Relaxed structures from a DFT study of Ru(dmbd)(CO)2 adsorbed on Ru(10-15)

They can include metastable forms and reference structures, such as a clean host or a free molecule. Learned potentials proposed many of the starting structures, and made any amorphous part.

A slab (C8H10O2Ru101), relaxed in rev-vdW-DF2 with the first 50 atoms held:
121
Lattice="14.2115 0 0 -6.4626 11.9131 0 0 0 25" pbc="T T F"
Ru 7.378 0.919 6
Ru 6.086 3.301 6
Ru 4.793 5.684 6
Ru 3.501 8.067 6
Ru 2.208 10.449 6
Ru 0.273 0.148 6.134
Ru -1.02 2.53 6.134
Ru -2.312 4.913 6.134
Ru -3.605 7.296 6.134
Ru -4.897 9.678 6.134
Ru 4.793 1.058 6.803
Ru 3.501 3.441 6.803
Ru 2.208 5.824 6.803
Ru 0.916 8.206 6.803
Ru -0.377 10.589 6.803
Ru 11.899 0.287 6.937
Ru 10.607 2.67 6.937
Ru 9.314 5.053 6.937
Ru 8.022 7.435 6.937
Ru 6.729 9.818 6.937
Ru 2.208 1.198 7.607
Ru 0.916 3.581 7.607
Ru -0.377 5.963 7.607
Ru -1.669 8.346 7.607
Ru -2.962 10.729 7.607
Ru 9.314 0.427 7.741
Ru 8.022 2.81 7.741
Ru 6.729 5.192 7.741
Ru 5.437 7.575 7.741
Ru 4.144 9.957 7.741
Ru -0.377 1.338 8.411
Ru -1.669 3.72 8.411
Ru -2.962 6.103 8.411
Ru -4.254 8.485 8.411
Ru -5.547 10.868 8.411
Ru 6.729 0.567 8.544
Ru 5.437 2.949 8.544
Ru 4.144 5.332 8.544
Ru 2.852 7.714 8.544
Ru 1.559 10.097 8.544
Ru 11.25 1.477 9.214
Ru 9.957 3.86 9.214
Ru 8.665 6.242 9.214
Ru 7.372 8.625 9.214
Ru 6.08 11.008 9.214
Ru 4.144 0.706 9.348
Ru 2.852 3.089 9.348
Ru 1.559 5.471 9.348
Ru 0.267 7.854 9.348
Ru -1.026 10.237 9.348
Ru 8.662 1.621 10.005
Ru 7.371 4.01 10.005
Ru 6.086 6.39 10.012
Ru 4.795 8.778 10.016
Ru 3.495 11.149 9.993
Ru 1.568 0.843 10.117
Ru 0.277 3.225 10.125
Ru -1.015 5.616 10.12
Ru -2.305 7.994 10.126
Ru -3.598 10.376 10.119
Ru 6.074 1.76 10.799
Ru 4.79 4.143 10.794
Ru 3.497 6.516 10.798
Ru 2.197 8.894 10.796
Ru 0.908 11.284 10.801
Ru 13.175 0.976 10.935
Ru 11.885 3.367 10.949
Ru 9.301 8.123 10.932
Ru 10.588 5.735 10.957
Ru 8.001 10.509 10.954
Ru 10.575 1.163 11.687
Ru 3.477 1.875 11.654
Ru 9.275 3.516 11.706
Ru 2.172 4.264 11.655
Ru 7.997 5.887 11.736
Ru 0.886 6.657 11.664
Ru 6.708 8.27 11.728
Ru -0.405 9.042 11.652
Ru -1.678 11.406 11.667
Ru 5.42 10.665 11.752
Ru 0.912 1.994 12.339
Ru -0.414 4.422 12.339
Ru -3.004 9.166 12.335
Ru -4.256 11.557 12.321
Ru -1.732 6.751 12.353
Ru 7.961 1.279 12.457
Ru 6.68 3.629 12.468
Ru 5.384 6.008 12.476
Ru 4.095 8.368 12.477
Ru 2.85 10.755 12.522
Ru 12.609 2.215 13.09
Ru 11.262 4.548 13.143
Ru 9.98 6.992 13.096
Ru 8.72 9.339 13.118
Ru 5.466 1.453 13.238
Ru 4.188 3.813 13.229
Ru 2.901 6.187 13.236
Ru 1.595 8.529 13.231
Ru 7.422 11.729 13.206
Ru 0.316 10.972 13.289
Ru 11.015 0.105 14.137
C 11.031 2.042 14.368
C 2.71 11.459 14.457
O 10.539 3.062 14.842
H 5.958 9.041 14.76
C 8.278 10.662 14.998
O 1.675 11.397 15.119
H 8.114 9.56 15.155
H -4.933 10.979 15.305
C 7.205 11.537 15.426
H 0.874 1.231 15.747
C 5.622 9.528 15.689
C 5.85 11.024 15.694
H 4.556 9.297 15.818
H -0.809 1.735 15.96
C -0.107 0.904 16.116
C 4.868 11.854 16.305
H 6.175 9.068 16.529
H 11.597 0.905 16.736
H 4.022 11.366 16.792
H -0.029 0.723 17.204

A slab (C8H10O2Ru101), relaxed in rev-vdW-DF2 with the first 50 atoms held:
121
Lattice="14.2115 0 0 -6.4626 11.9131 0 0 0 25" pbc="T T F"
Ru 7.378 0.919 6
Ru 6.086 3.301 6
Ru 4.793 5.684 6
Ru 3.501 8.067 6
Ru 2.208 10.449 6
Ru 0.273 0.148 6.134
Ru -1.02 2.53 6.134
Ru -2.312 4.913 6.134
Ru -3.605 7.296 6.134
Ru -4.897 9.678 6.134
Ru 4.793 1.058 6.803
Ru 3.501 3.441 6.803
Ru 2.208 5.824 6.803
Ru 0.916 8.206 6.803
Ru -0.377 10.589 6.803
Ru 11.899 0.287 6.937
Ru 10.607 2.67 6.937
Ru 9.314 5.053 6.937
Ru 8.022 7.435 6.937
Ru 6.729 9.818 6.937
Ru 2.208 1.198 7.607
Ru 0.916 3.581 7.607
Ru -0.377 5.963 7.607
Ru -1.669 8.346 7.607
Ru -2.962 10.729 7.607
Ru 9.314 0.427 7.741
Ru 8.022 2.81 7.741
Ru 6.729 5.192 7.741
Ru 5.437 7.575 7.741
Ru 4.144 9.957 7.741
Ru -0.377 1.338 8.411
Ru -1.669 3.72 8.411
Ru -2.962 6.103 8.411
Ru -4.254 8.485 8.411
Ru -5.547 10.868 8.411
Ru 6.729 0.567 8.544
Ru 5.437 2.949 8.544
Ru 4.144 5.332 8.544
Ru 2.852 7.714 8.544
Ru 1.559 10.097 8.544
Ru 11.25 1.477 9.214
Ru 9.957 3.86 9.214
Ru 8.665 6.242 9.214
Ru 7.372 8.625 9.214
Ru 6.08 11.008 9.214
Ru 4.144 0.706 9.348
Ru 2.852 3.089 9.348
Ru 1.559 5.471 9.348
Ru 0.267 7.854 9.348
Ru -1.026 10.237 9.348
Ru 8.673 1.624 10.011
Ru 7.382 3.999 10.006
Ru 6.09 6.393 10.017
Ru 4.785 8.765 9.986
Ru 3.494 11.15 10.007
Ru 1.57 0.839 10.133
Ru 0.283 3.229 10.12
Ru -1.008 5.612 10.121
Ru -2.308 7.989 10.114
Ru -3.599 10.373 10.121
Ru 6.082 1.761 10.794
Ru 4.784 4.134 10.798
Ru 3.494 6.524 10.806
Ru 2.186 8.903 10.79
Ru 0.903 11.296 10.8
Ru 11.884 3.358 10.947
Ru 10.592 5.755 10.944
Ru 9.294 8.146 10.936
Ru 8.003 10.509 10.946
Ru 13.175 0.976 10.953
Ru 10.579 1.122 11.726
Ru 3.464 1.89 11.657
Ru 9.296 3.503 11.742
Ru 2.185 4.282 11.67
Ru 8.01 5.884 11.712
Ru 0.902 6.65 11.65
Ru 6.75 8.25 11.709
Ru -0.399 9.031 11.654
Ru 5.394 10.681 11.726
Ru -1.705 11.412 11.654
Ru 0.876 2.02 12.346
Ru -0.41 4.387 12.335
Ru -1.677 6.772 12.329
Ru -2.962 9.159 12.322
Ru -4.275 11.512 12.348
Ru 7.971 1.243 12.474
Ru 6.68 3.625 12.468
Ru 5.419 5.983 12.468
Ru 4.093 8.431 12.533
Ru 2.768 10.791 12.471
Ru 12.577 2.212 13.102
Ru 11.308 4.584 13.092
Ru 10.02 6.96 13.142
Ru 7.399 11.751 13.136
Ru 5.479 1.433 13.229
Ru 4.199 3.787 13.233
Ru 1.556 8.604 13.237
Ru 8.693 9.266 13.176
Ru 0.298 10.969 13.238
Ru 2.906 6.186 13.289
Ru 6.14 9.237 13.98
C 4.691 7.895 14.379
C 6.024 11.224 14.493
H 7.161 6.149 14.799
H 8.54 5.069 15.079
O 4.175 7.057 15.111
C 9.05 7.174 15.202
C 10.452 6.864 15.255
H -3.77 9.671 15.326
C 8.087 6.022 15.384
C 8.536 8.538 15.405
O 5.384 11.661 15.399
H -3.025 7.623 15.532
H 10.719 5.857 15.601
C 7.149 8.715 15.828
C -4.709 9.61 15.895
H -5.179 10.602 15.879
H 6.64 7.83 16.218
H 7.8 5.944 16.45
H 6.988 9.594 16.466
H -4.447 9.377 16.946

A slab (C8H10O2Ru101), relaxed in rev-vdW-DF2 with the first 50 atoms held:
121
Lattice="14.2115 0 0 -6.4626 11.9131 0 0 0 25" pbc="T T F"
Ru 7.378 0.919 6
Ru 6.086 3.301 6
Ru 4.793 5.684 6
Ru 3.501 8.067 6
Ru 2.208 10.449 6
Ru 0.273 0.148 6.134
Ru -1.02 2.53 6.134
Ru -2.312 4.913 6.134
Ru -3.605 7.296 6.134
Ru -4.897 9.678 6.134
Ru 4.793 1.058 6.803
Ru 3.501 3.441 6.803
Ru 2.208 5.824 6.803
Ru 0.916 8.206 6.803
Ru -0.377 10.589 6.803
Ru 11.899 0.287 6.937
Ru 10.607 2.67 6.937
Ru 9.314 5.053 6.937
Ru 8.022 7.435 6.937
Ru 6.729 9.818 6.937
Ru 2.208 1.198 7.607
Ru 0.916 3.581 7.607
Ru -0.377 5.963 7.607
Ru -1.669 8.346 7.607
Ru -2.962 10.729 7.607
Ru 9.314 0.427 7.741
Ru 8.022 2.81 7.741
Ru 6.729 5.192 7.741
Ru 5.437 7.575 7.741
Ru 4.144 9.957 7.741
Ru -0.377 1.338 8.411
Ru -1.669 3.72 8.411
Ru -2.962 6.103 8.411
Ru -4.254 8.485 8.411
Ru -5.547 10.868 8.411
Ru 6.729 0.567 8.544
Ru 5.437 2.949 8.544
Ru 4.144 5.332 8.544
Ru 2.852 7.714 8.544
Ru 1.559 10.097 8.544
Ru 11.25 1.477 9.214
Ru 9.957 3.86 9.214
Ru 8.665 6.242 9.214
Ru 7.372 8.625 9.214
Ru 6.08 11.008 9.214
Ru 4.144 0.706 9.348
Ru 2.852 3.089 9.348
Ru 1.559 5.471 9.348
Ru 0.267 7.854 9.348
Ru -1.026 10.237 9.348
Ru 8.673 1.611 10.005
Ru 7.374 3.994 10.004
Ru 6.081 6.378 9.995
Ru 4.8 8.764 10.012
Ru 3.504 11.149 10.01
Ru 1.568 0.854 10.119
Ru 0.276 3.241 10.125
Ru -1.012 5.615 10.119
Ru -2.317 8.004 10.126
Ru -3.605 10.382 10.119
Ru 6.079 1.753 10.797
Ru 4.782 4.143 10.803
Ru 3.484 6.523 10.793
Ru 2.198 8.91 10.799
Ru 0.914 11.29 10.793
Ru 13.175 0.985 10.942
Ru 10.596 5.746 10.946
Ru 9.294 8.135 10.933
Ru 11.875 3.37 10.957
Ru 8.004 10.503 10.966
Ru 10.59 1.108 11.738
Ru 3.474 1.906 11.665
Ru 9.297 3.477 11.705
Ru 2.194 4.268 11.651
Ru 8.04 5.847 11.688
Ru 0.894 6.647 11.66
Ru 6.71 8.248 11.748
Ru -0.418 9.03 11.656
Ru 5.419 10.647 11.717
Ru -1.702 11.427 11.655
Ru 0.877 2.034 12.333
Ru -1.69 6.78 12.337
Ru -2.996 9.214 12.34
Ru -4.265 11.58 12.322
Ru -0.453 4.399 12.351
Ru 7.976 1.24 12.468
Ru 6.705 3.593 12.455
Ru 5.406 6.065 12.537
Ru 4.077 8.401 12.476
Ru 2.799 10.77 12.474
Ru 12.59 2.181 13.101
Ru 11.249 4.588 13.142
Ru 10.034 6.986 13.085
Ru 7.46 11.775 13.12
Ru 5.49 1.404 13.235
Ru 2.854 6.219 13.232
Ru 1.596 8.587 13.235
Ru 8.591 9.375 13.179
Ru 0.31 10.96 13.229
Ru 4.203 3.808 13.287
Ru 7.445 6.804 14.189
C 9.03 5.719 14.335
C 5.976 5.5 14.411
O 9.602 4.718 14.772
H 5.696 10.445 14.761
H 5.39 8.73 15.045
C 8.304 10.508 15.029
O 5.386 4.652 15.083
H 7.749 11.492 15.13
C 7.488 9.354 15.316
C 5.993 9.586 15.383
H -4.913 10.615 15.469
H -4.039 8.539 15.646
C 8.033 8.144 15.923
C 7.173 7.087 16.34
C 9.473 8.131 16.39
H 5.718 9.806 16.432
H 6.111 7.259 16.515
H 9.795 7.11 16.631
H 7.608 6.295 16.953
H -4.655 8.739 17.308

A slab (C8H10O2Ru101), relaxed in rev-vdW-DF2 with the first 50 atoms held:
121
Lattice="14.2115 0 0 -6.4626 11.9131 0 0 0 25" pbc="T T F"
Ru 7.378 0.919 6
Ru 6.086 3.301 6
Ru 4.793 5.684 6
Ru 3.501 8.067 6
Ru 2.208 10.449 6
Ru 0.273 0.148 6.134
Ru -1.02 2.53 6.134
Ru -2.312 4.913 6.134
Ru -3.605 7.296 6.134
Ru -4.897 9.678 6.134
Ru 4.793 1.058 6.803
Ru 3.501 3.441 6.803
Ru 2.208 5.824 6.803
Ru 0.916 8.206 6.803
Ru -0.377 10.589 6.803
Ru 11.899 0.287 6.937
Ru 10.607 2.67 6.937
Ru 9.314 5.053 6.937
Ru 8.022 7.435 6.937
Ru 6.729 9.818 6.937
Ru 2.208 1.198 7.607
Ru 0.916 3.581 7.607
Ru -0.377 5.963 7.607
Ru -1.669 8.346 7.607
Ru -2.962 10.729 7.607
Ru 9.314 0.427 7.741
Ru 8.022 2.81 7.741
Ru 6.729 5.192 7.741
Ru 5.437 7.575 7.741
Ru 4.144 9.957 7.741
Ru -0.377 1.338 8.411
Ru -1.669 3.72 8.411
Ru -2.962 6.103 8.411
Ru -4.254 8.485 8.411
Ru -5.547 10.868 8.411
Ru 6.729 0.567 8.544
Ru 5.437 2.949 8.544
Ru 4.144 5.332 8.544
Ru 2.852 7.714 8.544
Ru 1.559 10.097 8.544
Ru 11.25 1.477 9.214
Ru 9.957 3.86 9.214
Ru 8.665 6.242 9.214
Ru 7.372 8.625 9.214
Ru 6.08 11.008 9.214
Ru 4.144 0.706 9.348
Ru 2.852 3.089 9.348
Ru 1.559 5.471 9.348
Ru 0.267 7.854 9.348
Ru -1.026 10.237 9.348
Ru 8.664 1.614 10.002
Ru 7.371 4.008 10.007
Ru 6.086 6.387 10.009
Ru 4.794 8.78 10.023
Ru 3.49 11.153 9.985
Ru 1.568 0.839 10.113
Ru 0.281 3.226 10.135
Ru -1.012 5.616 10.121
Ru -2.301 7.992 10.124
Ru -3.599 10.376 10.117
Ru 6.074 1.764 10.799
Ru 4.792 4.143 10.793
Ru 3.489 6.518 10.8
Ru 2.199 8.904 10.808
Ru 0.899 11.286 10.79
Ru 13.187 0.975 10.93
Ru 11.888 3.371 10.945
Ru 9.302 8.119 10.927
Ru 10.588 5.73 10.954
Ru 8.003 10.508 10.956
Ru -0.393 9.031 11.647
Ru 3.472 1.881 11.651
Ru 9.263 3.514 11.704
Ru 2.168 4.272 11.655
Ru 7.996 5.89 11.736
Ru 0.888 6.671 11.676
Ru 6.706 8.261 11.727
Ru 5.426 10.633 11.727
Ru -1.696 11.409 11.656
Ru 10.57 1.167 11.76
Ru 0.941 1.997 12.331
Ru -0.408 4.433 12.342
Ru -2.998 9.154 12.332
Ru -4.252 11.55 12.319
Ru -1.729 6.744 12.351
Ru 7.926 1.255 12.469
Ru 6.672 3.626 12.471
Ru 5.382 6.013 12.473
Ru 4.119 8.36 12.473
Ru 2.805 10.802 12.542
Ru 12.638 2.208 13.069
Ru 11.246 4.541 13.133
Ru 9.99 6.989 13.089
Ru 8.754 9.329 13.119
Ru 5.461 1.441 13.238
Ru 4.18 3.817 13.229
Ru 2.902 6.173 13.238
Ru 0.252 10.984 13.232
Ru 7.378 11.674 13.196
Ru 1.608 8.57 13.293
C 10.803 1.803 13.89
Ru 4.755 11.776 14.04
C 3.303 10.424 14.45
O 10.266 2.751 14.498
C 7.834 10.275 14.937
O 2.798 9.599 15.196
H 6.992 9.62 15.179
H 8.829 9.806 15.181
C 7.771 11.674 15.331
H -4.292 11.894 15.273
H 1.317 1.515 15.513
H -0.754 2.44 15.554
C 12.955 0.316 15.793
C 1.301 0.446 15.763
C 5.369 11.428 16.115
C 12.951 1.755 16.258
H 5.482 10.349 16.25
H 11.93 2.121 16.42
H 4.596 11.878 16.744
H 1.431 0.35 16.858
H -0.715 1.826 17.216

A slab (C8H10O2Ru101), relaxed in rev-vdW-DF2 with the first 50 atoms held:
121
Lattice="14.2115 0 0 -6.4626 11.9131 0 0 0 25" pbc="T T F"
Ru 7.378 0.919 6
Ru 6.086 3.301 6
Ru 4.793 5.684 6
Ru 3.501 8.067 6
Ru 2.208 10.449 6
Ru 0.273 0.148 6.134
Ru -1.02 2.53 6.134
Ru -2.312 4.913 6.134
Ru -3.605 7.296 6.134
Ru -4.897 9.678 6.134
Ru 4.793 1.058 6.803
Ru 3.501 3.441 6.803
Ru 2.208 5.824 6.803
Ru 0.916 8.206 6.803
Ru -0.377 10.589 6.803
Ru 11.899 0.287 6.937
Ru 10.607 2.67 6.937
Ru 9.314 5.053 6.937
Ru 8.022 7.435 6.937
Ru 6.729 9.818 6.937
Ru 2.208 1.198 7.607
Ru 0.916 3.581 7.607
Ru -0.377 5.963 7.607
Ru -1.669 8.346 7.607
Ru -2.962 10.729 7.607
Ru 9.314 0.427 7.741
Ru 8.022 2.81 7.741
Ru 6.729 5.192 7.741
Ru 5.437 7.575 7.741
Ru 4.144 9.957 7.741
Ru -0.377 1.338 8.411
Ru -1.669 3.72 8.411
Ru -2.962 6.103 8.411
Ru -4.254 8.485 8.411
Ru -5.547 10.868 8.411
Ru 6.729 0.567 8.544
Ru 5.437 2.949 8.544
Ru 4.144 5.332 8.544
Ru 2.852 7.714 8.544
Ru 1.559 10.097 8.544
Ru 11.25 1.477 9.214
Ru 9.957 3.86 9.214
Ru 8.665 6.242 9.214
Ru 7.372 8.625 9.214
Ru 6.08 11.008 9.214
Ru 4.144 0.706 9.348
Ru 2.852 3.089 9.348
Ru 1.559 5.471 9.348
Ru 0.267 7.854 9.348
Ru -1.026 10.237 9.348
Ru 8.672 1.616 10.008
Ru 7.378 4 10.004
Ru 6.076 6.382 9.99
Ru 4.792 8.765 10.01
Ru 3.499 11.152 10.008
Ru 1.567 0.851 10.12
Ru 0.273 3.24 10.125
Ru -1.014 5.613 10.119
Ru -2.316 7.999 10.128
Ru -3.609 10.382 10.123
Ru 6.079 1.75 10.799
Ru 4.783 4.146 10.808
Ru 3.483 6.524 10.797
Ru 2.196 8.912 10.798
Ru 0.911 11.288 10.796
Ru 9.292 8.136 10.946
Ru 8.017 10.507 10.944
Ru 13.172 0.984 10.956
Ru 11.876 3.369 10.957
Ru 10.599 5.739 10.953
Ru 2.193 4.271 11.65
Ru 10.586 1.113 11.729
Ru 3.474 1.906 11.675
Ru 9.294 3.483 11.71
Ru 8.016 5.854 11.699
Ru 0.896 6.647 11.659
Ru 6.707 8.287 11.72
Ru -0.415 9.029 11.653
Ru 5.425 10.641 11.704
Ru -1.706 11.42 11.657
Ru 0.896 2.047 12.33
Ru -1.675 6.772 12.341
Ru -3.017 9.193 12.35
Ru -4.287 11.575 12.33
Ru -0.446 4.397 12.353
Ru 7.975 1.239 12.47
Ru 6.702 3.589 12.457
Ru 5.4 6.051 12.527
Ru 4.073 8.403 12.476
Ru 2.797 10.772 12.474
Ru 12.604 2.189 13.136
Ru 11.264 4.575 13.148
Ru 10.042 6.975 13.1
Ru 7.418 11.757 13.142
Ru 5.488 1.403 13.238
Ru 2.859 6.219 13.237
Ru 1.598 8.586 13.234
Ru 8.665 9.327 13.198
Ru 0.307 10.961 13.231
Ru 4.213 3.813 13.296
Ru 7.485 6.826 13.995
C 6.027 5.601 14.476
C 9.025 5.831 14.571
H 5.398 9.658 14.824
O 9.679 4.864 14.919
H 4.647 11.247 15.04
C 13.297 0.842 15.071
O 5.45 4.752 15.137
C 6.805 11.304 15.135
C 8.059 10.554 15.25
H 12.317 1.324 15.28
C 8.078 9.103 15.29
H 1.736 0.313 15.399
C 5.484 10.612 15.366
H -0.074 1.388 15.504
H 7.115 8.593 15.498
H -4.025 10.623 15.664
C -4.922 11.235 15.83
H 8.909 8.678 15.857
H 5.363 10.405 16.446
H -5.06 11.356 16.92
